Relaxed surfaces of Ca4Ta2O9 (P-3c1)

Miller indices refer to the conventional cell with roughly a = 5.6 Å, c = 14.7 Å. A slab's termination, or an adsorbate's site, needn't be the most stable one. Unless it was free, the lattice is the bulk crystal's, which may come from another functional.

A (0001) slab with F added as an adsorbate (Ca8FO18Ta4, net moment 1 μB), relaxed in r2SCAN with the first 21 atoms held:
31
Lattice="5.6239 0 0 -2.8119 4.8704 0 0 0 29.0351" pbc="T T F"
Ca 0 3.247 6.594
O 1.674 0.101 7.209
O 4.699 1.4 7.209
O 2.062 3.37 7.209
Ta 0 0 8.104
Ca 2.812 1.623 8.57
O 4.134 0.041 9.594
O 0.78 1.27 9.594
O 3.522 3.559 9.594
Ca 0 3.247 10.422
Ta 0 0 11.124
O -0.657 1.577 11.972
O 1.774 3.513 11.972
O -1.118 4.65 11.972
Ca 2.812 1.623 12.864
Ca 0 3.247 13.671
O 3.93 0.22 14.563
O 1.038 1.357 14.563
O 3.469 3.293 14.563
Ta 0 0 15.411
Ca 2.812 1.623 16.113
O -0.563 1.575 16.786
O 1.4 0.047 16.96
O 2.021 3.713 16.956
Ca 0.014 3.475 18.048
O 3.726 0.931 18.308
Ta 0.005 0.182 18.43
O 0.661 1.666 19.327
O -1.728 3.813 19.387
Ca 2.731 2.065 19.927
F 1.522 4.137 19.904

A (0001) slab with F added as an adsorbate (Ca8FO18Ta4, net moment 1 μB), relaxed in r2SCAN with the first 21 atoms held:
31
Lattice="5.6239 0 0 -2.8119 4.8704 0 0 0 29.0351" pbc="T T F"
Ca 0 3.247 6.594
O 1.674 0.101 7.209
O 4.699 1.4 7.209
O 2.062 3.37 7.209
Ta 0 0 8.104
Ca 2.812 1.623 8.57
O 4.134 0.041 9.594
O 0.78 1.27 9.594
O 3.522 3.559 9.594
Ca 0 3.247 10.422
Ta 0 0 11.124
O -0.657 1.577 11.972
O 1.774 3.513 11.972
O -1.118 4.65 11.972
Ca 2.812 1.623 12.864
Ca 0 3.247 13.671
O 3.93 0.22 14.563
O 1.038 1.357 14.563
O 3.469 3.293 14.563
Ta 0 0 15.411
Ca 2.812 1.623 16.113
O -1.152 4.535 16.806
O -0.564 1.258 16.902
O 2.047 3.589 16.966
Ca 0.159 3.07 18.361
Ta 2.896 4.675 18.366
O 1.53 1.114 18.491
O -1.882 3.308 19.329
O 4.214 0.077 19.408
Ca 2.798 1.572 20.271
F 0.779 2.315 20.602

A (0001) slab with F added as an adsorbate (Ca8FO18Ta4, net moment 1 μB), relaxed in r2SCAN with the first 21 atoms held:
31
Lattice="5.6239 0 0 -2.8119 4.8704 0 0 0 29.0351" pbc="T T F"
Ca 0 3.247 6.594
O 1.674 0.101 7.209
O 4.699 1.4 7.209
O 2.062 3.37 7.209
Ta 0 0 8.104
Ca 2.812 1.623 8.57
O 4.134 0.041 9.594
O 0.78 1.27 9.594
O 3.522 3.559 9.594
Ca 0 3.247 10.422
Ta 0 0 11.124
O -0.657 1.577 11.972
O 1.774 3.513 11.972
O -1.118 4.65 11.972
Ca 2.812 1.623 12.864
Ca 0 3.247 13.671
O 3.93 0.22 14.563
O 1.038 1.357 14.563
O 3.469 3.293 14.563
Ta 0 0 15.411
Ca 2.812 1.623 16.113
O -1.15 4.505 16.737
O -0.573 1.268 16.948
O 2.127 3.644 16.989
Ca 0.183 3.137 18.096
O 1.743 1.131 18.19
Ta -2.66 4.777 18.428
O -1.772 3.373 19.301
O 1.343 4.676 19.393
Ca 2.886 1.495 19.997
F 0.46 1.416 20.115

A (0001) slab with F added as an adsorbate (Ca8FO18Ta4, net moment 1 μB), relaxed in HSE06+D4 with the first 21 atoms held:
31
Lattice="5.6239 0 0 -2.8119 4.8704 0 0 0 29.0351" pbc="T T F"
Ca 0 3.247 6.594
O 1.674 0.101 7.209
O 4.699 1.4 7.209
O 2.062 3.37 7.209
Ta 0 0 8.104
Ca 2.812 1.623 8.57
O 4.134 0.041 9.594
O 0.78 1.27 9.594
O 3.522 3.559 9.594
Ca 0 3.247 10.422
Ta 0 0 11.124
O -0.657 1.577 11.972
O 1.774 3.513 11.972
O -1.118 4.65 11.972
Ca 2.812 1.623 12.864
Ca 0 3.247 13.671
O 3.93 0.22 14.563
O 1.038 1.357 14.563
O 3.469 3.293 14.563
Ta 0 0 15.411
Ca 2.812 1.623 16.113
O -0.577 1.557 16.793
O 1.401 0.046 16.947
O 2.032 3.712 16.951
Ca 0.019 3.465 18.017
O 3.739 0.915 18.291
Ta 0.014 0.174 18.415
O 0.68 1.66 19.296
O -1.72 3.797 19.351
Ca 2.738 2.065 19.893
F 1.545 4.142 19.898
